Relaxed structures: CaS2C2O6F6

Biaxial strain was applied to CaS2C2O6F6 in the (0001) plane. Positive strain is tensile. The atoms and the rest of the lattice relaxed, so that the only stress is the imposed one.

CaS2C2O6F6 (R-3), relaxed in r2SCAN+D3(BJ) (VASP) (doubtful):
{"group": "R-3", "cell": {"a": 5.241, "c": 31.158}, "sites": [["C", "6c", 0, 0, 0.2182], ["Ca", "3a", 0, 0, 0], ["F", "18f", 0.0332, 0.7773, 0.2038], ["O", "18f", 0.024, 0.7452, 0.7113], ["S", "6c", 0, 0, 0.2772]]}

CaS2C2O6F6 (R-3), -2.4% biaxial strain in the (0001) plane, relaxed in r2SCAN+D3(BJ) (VASP) (doubtful: the pseudopotential, basis or grid may have caused an error):
{"group": "R-3", "cell": {"a": 5.114, "c": 31.589}, "sites": [["C", "6c", 0, 0, 0.2186], ["Ca", "3a", 0, 0, 0], ["F", "18f", 0.0253, 0.2587, 0.2043], ["O", "18f", 0.0114, 0.2797, 0.7118], ["S", "6c", 0, 0, 0.2768]]}

CaS2C2O6F6 (R-3), -2.4% biaxial strain in the (0001) plane, relaxed in rev-vdW-DF2 (VASP) (doubtful: the pseudopotential, basis or grid may have caused an error):
{"group": "R-3", "cell": {"a": 5.114, "c": 32.088}, "sites": [["C", "6c", 0, 0, 0.2193], ["Ca", "3a", 0, 0, 0], ["F", "18f", 0.0224, 0.2592, 0.2053], ["O", "18f", 0.0092, 0.2813, 0.7113], ["S", "6c", 0, 0, 0.2772]]}

CaS2C2O6F6 (R-3), -1.2% biaxial strain in the (0001) plane, relaxed in r2SCAN+D3(BJ) (VASP) (doubtful: the pseudopotential, basis or grid may have caused an error):
{"group": "R-3", "cell": {"a": 5.177, "c": 31.387}, "sites": [["C", "6c", 0, 0, 0.2184], ["Ca", "3a", 0, 0, 0], ["F", "18f", 0.0293, 0.2573, 0.2041], ["O", "18f", 0.0174, 0.2792, 0.7115], ["S", "6c", 0, 0, 0.277]]}

CaS2C2O6F6 (R-3), -1.2% biaxial strain in the (0001) plane, relaxed in rev-vdW-DF2 (VASP) (doubtful: the pseudopotential, basis or grid may have caused an error):
{"group": "R-3", "cell": {"a": 5.177, "c": 31.874}, "sites": [["C", "6c", 0, 0, 0.2191], ["Ca", "3a", 0, 0, 0], ["F", "18f", 0.0269, 0.7689, 0.205], ["O", "18f", 0.0152, 0.7344, 0.7111], ["S", "6c", 0, 0, 0.2774]]}

CaS2C2O6F6 (R-3), +1.2% biaxial strain in the (0001) plane, relaxed in r2SCAN+D3(BJ) (VASP) (doubtful: the pseudopotential, basis or grid may have caused an error):
{"group": "R-3", "cell": {"a": 5.303, "c": 30.951}, "sites": [["C", "6c", 0, 0, 0.218], ["Ca", "3a", 0, 0, 0], ["F", "18f", 0.0364, 0.7822, 0.2035], ["O", "18f", 0.0305, 0.752, 0.711], ["S", "6c", 0, 0, 0.2774]]}

CaS2C2O6F6 (R-3), +1.2% biaxial strain in the (0001) plane, relaxed in rev-vdW-DF2 (VASP) (doubtful: the pseudopotential, basis or grid may have caused an error):
{"group": "R-3", "cell": {"a": 5.302, "c": 31.472}, "sites": [["C", "6c", 0, 0, 0.2188], ["Ca", "3a", 0, 0, 0], ["F", "18f", 0.0348, 0.2553, 0.2045], ["O", "18f", 0.028, 0.28, 0.7106], ["S", "6c", 0, 0, 0.2779]]}

CaS2C2O6F6 (R-3), +2.4% biaxial strain in the (0001) plane, relaxed in r2SCAN+D3(BJ) (VASP) (doubtful):
{"group": "R-3", "cell": {"a": 5.366, "c": 30.735}, "sites": [["C", "6c", 0, 0, 0.2178], ["Ca", "3a", 0, 0, 0], ["F", "18f", 0.0406, 0.7875, 0.2032], ["O", "18f", 0.0375, 0.7593, 0.7108], ["S", "6c", 0, 0, 0.2777]]}

CaS2C2O6F6 (R-3), +2.4% biaxial strain in the (0001) plane, relaxed in rev-vdW-DF2 (VASP) (doubtful: the pseudopotential, basis or grid may have caused an error):
{"group": "R-3", "cell": {"a": 5.365, "c": 31.261}, "sites": [["C", "6c", 0, 0, 0.2187], ["Ca", "3a", 0, 0, 0], ["F", "18f", 0.0391, 0.785, 0.2042], ["O", "18f", 0.035, 0.7552, 0.7104], ["S", "6c", 0, 0, 0.2781]]}

CaS2C2O6F6 (R-3), +2.4% biaxial strain in the (0001) plane, other dimensions held, relaxed in r2SCAN+D3(BJ) (VASP) (doubtful: the pseudopotential, basis or grid may have caused an error):
{"group": "R-3", "cell": {"a": 5.366, "c": 31.168}, "sites": [["C", "6c", 0, 0, 0.219], ["Ca", "3a", 0, 0, 0], ["F", "18f", 0.0375, 0.7857, 0.2045], ["O", "18f", 0.0389, 0.7602, 0.7105], ["S", "6c", 0, 0, 0.2781]]}

CaS2C2O6F6 (R-3), +2.4% biaxial strain in the (0001) plane, other dimensions held, relaxed in rev-vdW-DF2 (VASP) (doubtful: the pseudopotential, basis or grid may have caused an error):
{"group": "R-3", "cell": {"a": 5.365, "c": 31.671}, "sites": [["C", "6c", 0, 0, 0.2196], ["Ca", "3a", 0, 0, 0], ["F", "18f", 0.038, 0.7843, 0.2054], ["O", "18f", 0.0365, 0.7562, 0.7102], ["S", "6c", 0, 0, 0.2784]]}
